Relaxed structures from a DFT study of the (31-44) twin boundary in hcp Ru

They can include metastable forms and reference structures, such as a clean host or a free molecule. Learned potentials proposed many of the starting structures, and made any amorphous part.

One form of the boundary (Ru88), relaxed in r2SCAN:
88
Lattice="5.0477 0 0 1.4486 9.6416 0 0 0 24.9991" pbc="T T T"
Ru 1.638 0.827 0.114
Ru 4.859 4.136 0.435
Ru 2.34 3.37 0.614
Ru 5.617 6.701 1.054
Ru 3.093 5.943 1.237
Ru 6.309 9.225 1.57
Ru 3.789 8.46 1.746
Ru 0.596 2.135 2.148
Ru 3.098 1.371 2.355
Ru 1.263 4.693 2.593
Ru 3.76 3.894 2.817
Ru 2.033 7.222 3.332
Ru 4.536 6.481 3.524
Ru 1.27 0.116 3.752
Ru 5.214 8.95 3.981
Ru 2.021 2.685 4.398
Ru 4.542 1.928 4.558
Ru 2.684 5.205 4.798
Ru 5.225 4.403 4.878
Ru 3.482 7.758 5.73
Ru 2.742 0.711 5.979
Ru 5.996 7.036 5.955
Ru 1.669 9.594 6.006
Ru 5.239 4.562 7.094
Ru 2.719 5.345 7.167
Ru 4.525 2.041 7.355
Ru 2.021 2.788 7.537
Ru 5.182 9.052 8.008
Ru 1.243 0.255 8.241
Ru 4.543 6.614 8.457
Ru 2.021 7.355 8.625
Ru 3.765 4 9.129
Ru 1.279 4.798 9.361
Ru 3.099 1.488 9.592
Ru 0.595 2.248 9.789
Ru 3.771 8.58 10.217
Ru 6.293 9.344 10.396
Ru 3.093 6.058 10.719
Ru 5.617 6.819 10.884
Ru 2.337 3.483 11.34
Ru 4.853 4.253 11.519
Ru 1.629 0.945 11.848
Ru 4.151 1.709 12.032
Ru 2.331 8.054 12.422
Ru 4.859 8.815 12.614
Ru 1.638 5.505 12.934
Ru 4.156 6.272 13.113
Ru 0.879 2.94 13.553
Ru 3.403 3.699 13.736
Ru 0.187 0.416 14.069
Ru 2.708 1.182 14.246
Ru 5.901 7.506 14.648
Ru 3.398 8.271 14.854
Ru 5.233 4.948 15.093
Ru 2.737 5.748 15.316
Ru 4.464 2.419 15.832
Ru 1.961 3.161 16.024
Ru 5.226 9.526 16.251
Ru 1.282 0.692 16.481
Ru 4.475 6.956 16.897
Ru 1.954 7.714 17.058
Ru 3.812 4.437 17.298
Ru 1.271 5.238 17.378
Ru 3.015 1.884 18.23
Ru 4.827 0.047 18.505
Ru 0.5 2.605 18.454
Ru 3.754 8.931 18.478
Ru 1.257 5.079 19.594
Ru 3.777 4.297 19.667
Ru 1.971 7.601 19.854
Ru 4.475 6.854 20.037
Ru 1.314 0.59 20.508
Ru 5.254 9.387 20.741
Ru 1.953 3.027 20.957
Ru 4.475 2.286 21.124
Ru 2.732 5.642 21.628
Ru 5.217 4.843 21.86
Ru 3.397 8.154 22.092
Ru 5.901 7.394 22.289
Ru 2.725 1.062 22.717
Ru 0.203 0.298 22.896
Ru 3.403 3.583 23.219
Ru 0.879 2.823 23.384
Ru 4.159 6.159 23.84
Ru 1.643 5.389 24.018
Ru 4.868 8.697 24.348
Ru 2.346 7.933 24.531
Ru 4.165 1.588 24.922

One form of the boundary (Ru88), relaxed in r2SCAN:
88
Lattice="5.0477 0 0 1.4486 9.6416 0 0 0 24.9994" pbc="T T T"
Ru 4.853 4.256 0.148
Ru 2.337 3.486 0.326
Ru 5.617 6.822 0.782
Ru 3.093 6.061 0.948
Ru 6.293 9.347 1.27
Ru 3.771 8.583 1.449
Ru 0.595 2.251 1.878
Ru 3.099 1.49 2.074
Ru 1.279 4.801 2.306
Ru 3.765 4.002 2.538
Ru 2.021 7.358 3.042
Ru 4.543 6.617 3.209
Ru 1.242 0.258 3.425
Ru 5.182 9.055 3.657
Ru 2.021 2.79 4.13
Ru 4.525 2.043 4.313
Ru 2.72 5.347 4.499
Ru 5.239 4.565 4.572
Ru 2.742 0.709 5.688
Ru 5.996 7.035 5.714
Ru 1.669 9.593 5.66
Ru 3.481 7.756 5.937
Ru 5.225 4.4 6.789
Ru 2.684 5.202 6.868
Ru 4.542 1.925 7.109
Ru 2.021 2.683 7.27
Ru 5.214 8.947 7.685
Ru 1.271 0.113 7.915
Ru 4.536 6.478 8.142
Ru 2.033 7.219 8.335
Ru 3.76 3.891 8.85
Ru 1.263 4.69 9.073
Ru 3.098 1.368 9.312
Ru 0.595 2.132 9.519
Ru 3.789 8.457 9.92
Ru 6.309 9.222 10.097
Ru 3.094 5.939 10.43
Ru 5.617 6.698 10.613
Ru 2.34 3.366 11.053
Ru 4.859 4.133 11.232
Ru 1.638 0.824 11.552
Ru 4.166 1.585 11.744
Ru 2.346 7.93 12.134
Ru 4.868 8.694 12.318
Ru 1.643 5.386 12.648
Ru 4.16 6.155 12.826
Ru 0.879 2.82 13.282
Ru 3.403 3.58 13.448
Ru 0.203 0.295 13.77
Ru 2.726 1.059 13.949
Ru 5.901 7.391 14.378
Ru 3.397 8.151 14.574
Ru 5.217 4.84 14.806
Ru 2.732 5.639 15.038
Ru 4.475 2.283 15.542
Ru 1.954 3.024 15.709
Ru 5.254 9.383 15.925
Ru 1.314 0.586 16.157
Ru 4.475 6.852 16.63
Ru 1.971 7.599 16.813
Ru 3.777 4.294 16.999
Ru 1.257 5.077 17.072
Ru 4.827 0.049 18.16
Ru 0.5 2.607 18.213
Ru 3.754 8.932 18.188
Ru 3.015 1.886 18.437
Ru 1.271 5.242 19.288
Ru 3.812 4.44 19.368
Ru 1.954 7.717 19.609
Ru 4.475 6.959 19.769
Ru 1.282 0.695 20.185
Ru 5.226 9.529 20.415
Ru 1.96 3.164 20.642
Ru 4.464 2.422 20.835
Ru 2.737 5.751 21.35
Ru 5.233 4.951 21.573
Ru 3.398 8.274 21.812
Ru 5.901 7.509 22.018
Ru 2.707 1.185 22.42
Ru 0.187 0.42 22.597
Ru 3.403 3.702 22.93
Ru 0.879 2.944 23.113
Ru 4.156 6.275 23.553
Ru 1.638 5.508 23.732
Ru 4.858 8.818 24.052
Ru 2.331 8.057 24.244
Ru 4.15 1.712 24.634
Ru 1.628 0.948 24.818

One form of the boundary (Ru84), relaxed in r2SCAN:
84
Lattice="5.0477 0 0 1.4486 9.6416 0 0 0 23.8989" pbc="T T T"
Ru 5.243 5.423 0.237
Ru 2.724 4.666 0.407
Ru 5.95 7.954 0.767
Ru 3.427 7.19 0.95
Ru 0.226 0.861 1.335
Ru 2.732 0.099 1.543
Ru 0.905 3.424 1.786
Ru 3.396 2.626 2.009
Ru 1.663 5.948 2.518
Ru 4.17 5.206 2.708
Ru 2.357 8.486 2.942
Ru 4.847 7.679 3.178
Ru 1.656 1.418 3.59
Ru 4.177 0.656 3.745
Ru 2.319 3.935 3.988
Ru 4.859 3.133 4.072
Ru 3.118 6.486 4.93
Ru 5.634 5.765 5.148
Ru 1.306 8.324 5.196
Ru 3.827 9.081 5.169
Ru 4.881 3.296 6.289
Ru 2.358 4.077 6.361
Ru 4.162 0.771 6.544
Ru 1.659 1.519 6.728
Ru 4.817 7.78 7.195
Ru 2.328 8.629 7.432
Ru 4.178 5.341 7.661
Ru 1.655 6.084 7.822
Ru 3.405 2.733 8.318
Ru 0.923 3.528 8.557
Ru 2.735 0.218 8.785
Ru 0.229 0.978 8.984
Ru 3.413 7.312 9.399
Ru 5.935 8.074 9.581
Ru 2.726 4.783 9.929
Ru 5.249 5.541 10.091
Ru 1.981 2.214 10.525
Ru 4.497 2.984 10.708
Ru 2.71 9.32 11.055
Ru 3.783 0.446 11.229
Ru 1.987 6.775 11.58
Ru 4.509 7.542 11.773
Ru 1.253 4.218 12.186
Ru 3.772 4.975 12.357
Ru 0.547 1.688 12.716
Ru 3.069 2.452 12.9
Ru 6.27 8.78 13.284
Ru 3.764 9.542 13.492
Ru 5.591 6.217 13.735
Ru 3.1 7.016 13.959
Ru 4.834 3.693 14.468
Ru 2.326 4.436 14.658
Ru 4.14 1.155 14.892
Ru 1.65 1.962 15.127
Ru 4.84 8.224 15.54
Ru 2.319 8.985 15.694
Ru 4.177 5.707 15.938
Ru 1.638 6.508 16.022
Ru 3.378 3.155 16.88
Ru 2.669 0.56 17.119
Ru 5.191 1.317 17.145
Ru 0.862 3.877 17.098
Ru 1.616 6.346 18.238
Ru 4.139 5.565 18.311
Ru 2.334 8.87 18.493
Ru 4.838 8.123 18.678
Ru 1.679 1.861 19.144
Ru 4.168 1.013 19.382
Ru 2.318 4.301 19.61
Ru 4.841 3.558 19.772
Ru 3.091 6.909 20.268
Ru 5.573 6.114 20.507
Ru 3.762 9.423 20.734
Ru 6.267 8.664 20.933
Ru 3.083 2.33 21.348
Ru 0.562 1.567 21.531
Ru 3.77 4.859 21.879
Ru 1.248 4.1 22.041
Ru 4.515 7.428 22.475
Ru 2 6.658 22.657
Ru 3.787 0.321 23.005
Ru 2.713 9.196 23.179
Ru 4.509 2.866 23.529
Ru 1.987 2.099 23.722

One form of the boundary (Ru88), relaxed in r2SCAN:
88
Lattice="5.0477 0 0 1.4486 9.6416 0 0 0 24.9996" pbc="T T T"
Ru 5.585 4.399 0.161
Ru 3.065 3.633 0.338
Ru 1.32 6.951 0.739
Ru 3.822 6.186 0.946
Ru 1.987 9.508 1.185
Ru 4.484 8.709 1.407
Ru 1.309 2.396 1.923
Ru 3.812 1.654 2.116
Ru 1.995 4.931 2.343
Ru 4.49 4.123 2.573
Ru 2.746 7.501 2.988
Ru 5.267 6.743 3.148
Ru 1.96 0.378 3.39
Ru 5.95 9.217 3.47
Ru 2.757 2.934 4.32
Ru 5.272 2.213 4.542
Ru 0.945 4.771 4.599
Ru 3.466 5.529 4.57
Ru 5.963 9.389 5.686
Ru 1.995 0.529 5.759
Ru 5.249 6.865 5.944
Ru 2.745 7.612 6.127
Ru 4.458 4.237 6.602
Ru 1.966 5.082 6.834
Ru 3.818 1.799 7.049
Ru 1.297 2.54 7.216
Ru 4.489 8.825 7.72
Ru 2.003 9.624 7.952
Ru 3.823 6.314 8.184
Ru 1.319 7.074 8.38
Ru 3.046 3.764 8.809
Ru 5.569 4.529 8.988
Ru 2.369 1.243 9.31
Ru 4.893 2.003 9.476
Ru 3.061 8.309 9.932
Ru 5.577 9.079 10.11
Ru 2.352 5.771 10.44
Ru 4.875 6.535 10.623
Ru 1.606 3.239 11.014
Ru 4.134 4 11.206
Ru 0.913 0.69 11.526
Ru 3.432 1.457 11.705
Ru 1.603 7.767 12.145
Ru 4.127 8.526 12.327
Ru 0.911 5.243 12.661
Ru 3.431 6.008 12.838
Ru 5.176 2.691 13.239
Ru 2.674 3.455 13.445
Ru 4.509 0.133 13.685
Ru 2.012 0.932 13.907
Ru 5.188 7.246 14.423
Ru 2.684 7.988 14.616
Ru 4.501 4.711 14.843
Ru 2.006 5.518 15.073
Ru 3.751 2.141 15.488
Ru 1.229 2.898 15.648
Ru 4.536 9.263 15.89
Ru 0.547 0.425 15.97
Ru 3.74 6.708 16.82
Ru 1.225 7.428 17.042
Ru 3.03 4.112 17.07
Ru 5.551 4.87 17.099
Ru 0.533 0.253 18.186
Ru 4.501 9.113 18.259
Ru 1.247 2.777 18.444
Ru 3.752 2.029 18.627
Ru 2.039 5.404 19.102
Ru 4.53 4.56 19.333
Ru 2.678 7.842 19.549
Ru 5.2 7.101 19.716
Ru 2.008 0.816 20.219
Ru 4.493 0.017 20.452
Ru 2.673 3.328 20.683
Ru 5.177 2.567 20.88
Ru 3.45 5.877 21.309
Ru 0.928 5.113 21.488
Ru 4.127 8.399 21.81
Ru 1.604 7.638 21.976
Ru 3.436 1.332 22.431
Ru 0.919 0.563 22.61
Ru 4.144 3.87 22.94
Ru 1.622 3.106 23.123
Ru 4.89 6.403 23.514
Ru 2.362 5.642 23.706
Ru 5.583 8.951 24.025
Ru 3.065 8.185 24.205
Ru 4.893 1.874 24.645
Ru 2.37 1.116 24.827

One form of the boundary (Ru174), relaxed in r2SCAN:
174
Lattice="10.0955 0 0 1.4486 9.6416 0 0 0 24.7541" pbc="T T T"
Ru 2.35 3.393 0.143
Ru 7.417 3.381 0.15
Ru 5.625 6.713 0.558
Ru 10.67 6.698 0.591
Ru 3.078 5.942 0.761
Ru 8.159 5.955 0.75
Ru 6.319 9.233 1.066
Ru 11.366 9.239 1.077
Ru 3.797 8.466 1.239
Ru 8.853 8.463 1.268
Ru 0.6 2.157 1.666
Ru 5.655 2.151 1.651
Ru 3.111 1.388 1.856
Ru 8.16 1.395 1.863
Ru 6.329 4.708 2.084
Ru 1.224 4.687 2.247
Ru 3.75 3.893 2.327
Ru 8.854 3.92 2.387
Ru 2.045 7.244 2.83
Ru 7.1 7.233 2.829
Ru 4.547 6.5 3.003
Ru 9.615 6.477 3.12
Ru 1.283 0.13 3.231
Ru 6.331 0.133 3.233
Ru 5.222 8.956 3.459
Ru 10.268 8.956 3.484
Ru 7.082 2.702 3.894
Ru 4.538 1.955 4.039
Ru 2.007 2.747 3.957
Ru 9.613 1.943 4.056
Ru 5.238 4.429 4.342
Ru 2.693 5.234 4.271
Ru 7.746 5.208 4.287
Ru 10.278 4.393 4.865
Ru 3.505 7.786 5.234
Ru 8.543 7.778 5.293
Ru 2.752 0.71 5.43
Ru 7.777 0.727 5.436
Ru 6.014 7.027 5.436
Ru 11.043 7.112 5.446
Ru 1.688 9.636 5.471
Ru 6.712 9.607 5.463
Ru 5.234 4.56 6.543
Ru 2.667 5.349 6.616
Ru 7.841 5.278 6.59
Ru 9.567 2.179 6.709
Ru 4.487 2.063 6.801
Ru 1.949 2.906 6.796
Ru 7.047 2.781 6.958
Ru 5.161 9.04 7.432
Ru 10.226 9.053 7.41
Ru 6.293 0.246 7.666
Ru 1.238 0.27 7.669
Ru 9.597 6.609 7.835
Ru 4.512 6.608 7.868
Ru 7.056 7.319 8.025
Ru 2.006 7.365 8.039
Ru 3.708 3.977 8.521
Ru 8.823 3.992 8.542
Ru 1.238 4.781 8.672
Ru 6.315 4.799 8.778
Ru 3.092 1.492 9.001
Ru 8.141 1.492 9
Ru 5.624 2.245 9.196
Ru 0.571 2.262 9.163
Ru 8.819 8.53 9.585
Ru 3.752 8.57 9.627
Ru 6.291 9.324 9.801
Ru 11.335 9.34 9.804
Ru 3.06 6.037 10.122
Ru 8.136 6.043 10.119
Ru 5.591 6.807 10.291
Ru 10.649 6.797 10.288
Ru 2.319 3.483 10.724
Ru 7.391 3.479 10.713
Ru 4.842 4.241 10.913
Ru 9.905 4.25 10.927
Ru 1.615 0.948 11.25
Ru 6.676 0.937 11.237
Ru 4.126 1.707 11.422
Ru 9.201 1.706 11.427
Ru 2.317 8.036 11.818
Ru 7.371 8.035 11.814
Ru 4.842 8.806 12.009
Ru 9.898 8.794 11.995
Ru 6.675 5.495 12.331
Ru 1.622 5.49 12.351
Ru 9.194 6.249 12.52
Ru 4.127 6.261 12.527
Ru 5.919 2.928 12.935
Ru 0.874 2.943 12.968
Ru 3.385 3.687 13.127
Ru 8.466 3.7 13.138
Ru 5.225 0.408 13.443
Ru 0.179 0.402 13.454
Ru 2.691 1.179 13.646
Ru 7.747 1.176 13.616
Ru 5.889 7.49 14.028
Ru 10.944 7.485 14.043
Ru 3.384 8.246 14.24
Ru 8.433 8.254 14.233
Ru 5.215 4.934 14.461
Ru 10.32 4.954 14.624
Ru 7.794 5.749 14.704
Ru 2.69 5.722 14.764
Ru 4.444 2.409 15.206
Ru 9.499 2.398 15.207
Ru 6.997 3.141 15.38
Ru 1.929 3.164 15.497
Ru 5.213 9.509 15.61
Ru 10.261 9.512 15.608
Ru 6.322 0.686 15.836
Ru 1.276 0.686 15.861
Ru 4.462 6.94 16.271
Ru 9.537 6.895 16.334
Ru 1.931 7.698 16.433
Ru 7.006 7.687 16.416
Ru 8.851 4.407 16.648
Ru 3.798 4.434 16.664
Ru 6.306 5.213 16.719
Ru 1.266 5.249 17.242
Ru 8.039 1.856 17.611
Ru 3.001 1.864 17.67
Ru 4.832 0.034 17.84
Ru 9.856 0.005 17.848
Ru 0.501 2.53 17.823
Ru 5.53 2.615 17.813
Ru 3.767 8.915 17.813
Ru 8.792 8.931 17.807
Ru 6.31 5.081 18.92
Ru 8.877 4.293 18.993
Ru 3.703 4.363 18.967
Ru 1.977 7.463 19.086
Ru 9.595 6.736 19.173
Ru 7.057 7.579 19.178
Ru 4.497 6.86 19.335
Ru 1.318 0.588 19.787
Ru 6.383 0.601 19.809
Ru 5.251 9.395 20.043
Ru 10.306 9.371 20.046
Ru 1.948 3.032 20.212
Ru 7.033 3.033 20.245
Ru 4.488 2.323 20.402
Ru 9.538 2.277 20.416
Ru 2.721 5.65 20.919
Ru 7.836 5.665 20.898
Ru 10.307 4.86 21.049
Ru 5.229 4.843 21.155
Ru 3.403 8.149 21.377
Ru 8.452 8.149 21.378
Ru 10.973 7.379 21.54
Ru 5.92 7.397 21.573
Ru 2.725 1.112 21.962
Ru 7.792 1.072 22.004
Ru 0.209 0.302 22.181
Ru 5.253 0.317 22.178
Ru 3.409 3.598 22.496
Ru 8.484 3.605 22.499
Ru 0.895 2.844 22.665
Ru 5.953 2.835 22.668
Ru 4.153 6.163 23.09
Ru 9.225 6.159 23.102
Ru 1.639 5.392 23.304
Ru 6.702 5.401 23.29
Ru 4.868 8.704 23.614
Ru 9.929 8.694 23.627
Ru 2.343 7.935 23.804
Ru 7.418 7.935 23.799
Ru 4.173 1.606 24.191
Ru 9.227 1.605 24.195
Ru 1.646 0.847 24.372
Ru 6.702 0.836 24.386
Ru 4.869 4.147 24.708
Ru 9.922 4.151 24.728

One form of the boundary (Ru86), relaxed in r2SCAN:
86
Lattice="5.0477 0 0 1.4486 9.6416 0 0 0 24.4808" pbc="T T T"
Ru 0.905 0.68 -0.001
Ru 4.128 3.988 0.355
Ru 1.603 3.219 0.535
Ru 4.868 6.551 0.931
Ru 2.357 5.786 1.113
Ru 5.588 9.08 1.429
Ru 3.069 8.327 1.657
Ru 4.872 1.985 2.047
Ru 2.35 1.22 2.225
Ru 5.577 4.522 2.532
Ru 3.047 3.725 2.738
Ru 1.298 7.102 3.187
Ru 3.833 6.341 3.351
Ru 1.977 9.618 3.688
Ru 4.488 8.82 3.815
Ru 1.288 2.535 4.299
Ru 3.829 1.793 4.486
Ru 1.981 5.098 4.644
Ru 4.448 4.232 4.894
Ru 2.672 7.73 5.473
Ru 5.221 7.031 5.606
Ru 2.051 0.525 5.688
Ru 5.273 2.259 6.832
Ru 0.948 4.82 6.805
Ru 3.461 5.538 6.849
Ru 2.769 2.97 6.965
Ru 5.931 9.215 7.405
Ru 1.953 0.4 7.971
Ru 5.271 6.769 8.207
Ru 2.724 7.566 8.287
Ru 4.492 4.117 8.773
Ru 2.008 4.942 9.022
Ru 3.837 1.645 9.136
Ru 1.324 2.41 9.41
Ru 4.512 8.724 9.833
Ru 1.94 9.494 9.996
Ru 3.833 6.213 10.369
Ru 1.321 6.971 10.57
Ru 3.072 3.626 10.975
Ru 5.585 4.402 11.163
Ru 2.35 1.109 11.462
Ru 4.882 1.865 11.636
Ru 3.081 8.208 12.049
Ru 5.591 8.962 12.239
Ru 2.368 5.653 12.596
Ru 4.893 6.423 12.775
Ru 1.629 3.09 13.171
Ru 4.139 3.855 13.353
Ru 0.908 0.562 13.669
Ru 3.427 1.315 13.898
Ru 1.625 7.657 14.287
Ru 4.147 8.422 14.466
Ru 0.919 5.12 14.772
Ru 3.45 5.917 14.978
Ru 5.198 2.539 15.427
Ru 2.663 3.3 15.591
Ru 4.519 0.023 15.929
Ru 2.008 0.821 16.056
Ru 5.208 7.106 16.539
Ru 2.667 7.849 16.726
Ru 4.516 4.544 16.884
Ru 2.049 5.41 17.135
Ru 3.824 1.912 17.713
Ru 1.275 2.61 17.847
Ru 4.445 9.116 17.928
Ru 5.548 4.822 19.045
Ru 3.035 4.103 19.09
Ru 1.223 7.383 19.072
Ru 3.728 6.672 19.205
Ru 0.565 0.426 19.645
Ru 4.543 9.241 20.211
Ru 1.225 2.873 20.448
Ru 3.772 2.076 20.528
Ru 2.005 5.524 21.013
Ru 4.488 4.699 21.263
Ru 2.659 7.997 21.376
Ru 5.172 7.231 21.65
Ru 1.984 0.917 22.073
Ru 4.556 0.147 22.237
Ru 2.663 3.429 22.609
Ru 5.175 2.671 22.81
Ru 3.424 6.016 23.215
Ru 0.912 5.24 23.403
Ru 4.147 8.533 23.702
Ru 1.614 7.777 23.876
Ru 3.415 1.434 24.289

One form of the boundary (Ru88), relaxed in r2SCAN:
88
Lattice="5.0477 0 0 1.4486 9.6416 0 0 0 24.9164" pbc="T T T"
Ru 2.547 3.614 0.051
Ru 5.816 6.939 0.491
Ru 3.292 6.186 0.66
Ru 1.433 9.477 0.954
Ru 3.953 8.714 1.143
Ru 0.778 2.381 1.615
Ru 3.289 1.631 1.798
Ru 1.512 4.924 2.043
Ru 4.006 4.139 2.291
Ru 2.22 7.49 2.74
Ru 4.756 6.735 2.914
Ru 1.402 0.376 3.131
Ru 5.356 9.201 3.29
Ru 2.233 2.898 3.885
Ru 4.692 2.128 4.064
Ru 2.953 5.49 4.224
Ru 5.59 4.753 4.364
Ru 1.687 9.585 5.343
Ru 2.744 0.635 5.356
Ru 5.936 7.112 5.355
Ru 3.423 7.737 5.654
Ru 4.212 4.028 6.101
Ru 2.113 5.19 6.575
Ru 1.844 2.628 6.84
Ru 4.42 1.756 6.873
Ru 5.107 8.851 7.358
Ru 2.619 9.62 7.627
Ru 4.351 6.301 7.72
Ru 1.86 7.154 8.054
Ru 3.523 3.803 8.536
Ru 0.99 4.511 8.707
Ru 2.917 1.27 9.004
Ru 0.404 2.024 9.218
Ru 3.623 8.314 9.593
Ru 6.131 9.096 9.786
Ru 2.879 5.789 10.096
Ru 5.401 6.556 10.27
Ru 2.134 3.249 10.717
Ru 4.659 4.011 10.909
Ru 1.455 0.694 11.223
Ru 3.975 1.464 11.413
Ru 2.149 7.788 11.81
Ru 4.674 8.556 11.99
Ru 1.437 5.265 12.328
Ru 3.949 6.027 12.509
Ru 0.68 2.703 12.95
Ru 3.205 3.455 13.118
Ru 5.063 0.165 13.413
Ru 2.543 0.928 13.601
Ru 5.718 7.26 14.073
Ru 3.207 8.01 14.256
Ru 4.984 4.717 14.501
Ru 2.49 5.502 14.749
Ru 4.276 2.152 15.198
Ru 1.74 2.907 15.372
Ru 5.095 9.265 15.589
Ru 1.141 0.441 15.748
Ru 4.263 6.743 16.343
Ru 1.804 7.513 16.522
Ru 3.543 4.152 16.682
Ru 0.906 4.889 16.822
Ru 4.81 0.056 17.801
Ru 0.56 2.53 17.813
Ru 3.752 9.007 17.814
Ru 3.073 1.905 18.112
Ru 2.284 5.614 18.559
Ru 4.383 4.451 19.033
Ru 4.652 7.014 19.298
Ru 2.076 7.885 19.331
Ru 1.389 0.791 19.816
Ru 3.878 0.022 20.085
Ru 2.145 3.341 20.178
Ru 4.637 2.488 20.513
Ru 2.974 5.838 20.995
Ru 5.506 5.13 21.165
Ru 3.579 8.372 21.463
Ru 6.093 7.617 21.677
Ru 2.873 1.327 22.051
Ru 0.365 0.545 22.244
Ru 3.618 3.853 22.555
Ru 1.096 3.086 22.728
Ru 4.362 6.392 23.175
Ru 1.837 5.631 23.367
Ru 5.041 8.947 23.682
Ru 2.521 8.177 23.871
Ru 4.347 1.853 24.269
Ru 1.822 1.085 24.448
Ru 5.06 4.376 24.786

The cleaved cell (Ru84), relaxed in r2SCAN:
84
Lattice="5.0477 0 0 1.4486 9.6416 0 0 0 36.8989" pbc="T T F"
Ru 4.871 3.367 6.976
Ru 2.338 4.079 7.157
Ru 4.165 0.849 7.511
Ru 1.598 1.587 7.637
Ru 4.897 7.936 8.047
Ru 2.323 8.686 8.176
Ru 4.157 5.394 8.494
Ru 1.617 6.131 8.638
Ru 3.415 2.803 9.057
Ru 0.903 3.585 9.236
Ru 2.722 0.268 9.6
Ru 0.191 1.028 9.782
Ru 3.433 7.376 10.142
Ru 5.948 8.141 10.332
Ru 2.712 4.848 10.703
Ru 5.23 5.591 10.886
Ru 1.969 2.291 11.294
Ru 4.487 3.049 11.474
Ru 2.696 9.387 11.845
Ru 3.774 0.51 12.026
Ru 1.981 6.837 12.348
Ru 4.505 7.6 12.544
Ru 1.245 4.28 12.958
Ru 3.765 5.035 13.129
Ru 0.538 1.751 13.489
Ru 3.06 2.513 13.672
Ru 6.261 8.838 14.056
Ru 3.754 9.6 14.27
Ru 5.588 6.276 14.509
Ru 3.09 7.07 14.73
Ru 4.822 3.75 15.247
Ru 2.312 4.495 15.442
Ru 4.13 1.216 15.676
Ru 1.636 2.015 15.903
Ru 4.83 8.281 16.307
Ru 2.304 9.044 16.458
Ru 4.166 5.768 16.717
Ru 1.618 6.587 16.799
Ru 3.381 3.189 17.621
Ru 0.861 3.913 17.814
Ru 2.673 0.587 17.893
Ru 5.191 1.352 17.941
Ru 1.633 6.282 19.011
Ru 4.144 5.512 19.089
Ru 2.35 8.834 19.244
Ru 4.852 8.086 19.441
Ru 1.685 1.796 19.951
Ru 4.175 0.957 20.167
Ru 2.33 4.238 20.387
Ru 4.85 3.498 20.54
Ru 3.097 6.859 21.034
Ru 5.582 6.06 21.266
Ru 3.768 9.368 21.506
Ru 6.277 8.608 21.694
Ru 3.099 2.274 22.139
Ru 0.576 1.509 22.32
Ru 3.779 4.798 22.64
Ru 1.256 4.042 22.808
Ru 4.531 7.37 23.244
Ru 2.014 6.599 23.426
Ru 3.801 0.266 23.774
Ru 2.726 9.147 23.955
Ru 4.535 2.806 24.324
Ru 2.003 2.05 24.535
Ru 5.246 5.349 24.869
Ru 2.722 4.593 25.048
Ru 5.967 7.903 25.429
Ru 3.446 7.146 25.61
Ru 0.21 0.804 26.012
Ru 2.738 0.06 26.193
Ru 0.927 3.35 26.556
Ru 3.459 2.586 26.742
Ru 1.663 5.88 27.113
Ru 4.198 5.116 27.296
Ru 2.379 8.437 27.664
Ru 4.891 7.656 27.845
Ru 1.648 1.34 28.26
Ru 4.189 0.602 28.403
Ru 2.347 3.892 28.715
Ru 4.921 3.141 28.843
Ru 3.072 6.435 29.258
Ru 5.641 5.697 29.382
Ru 3.814 8.93 29.745
Ru 1.299 8.216 29.923
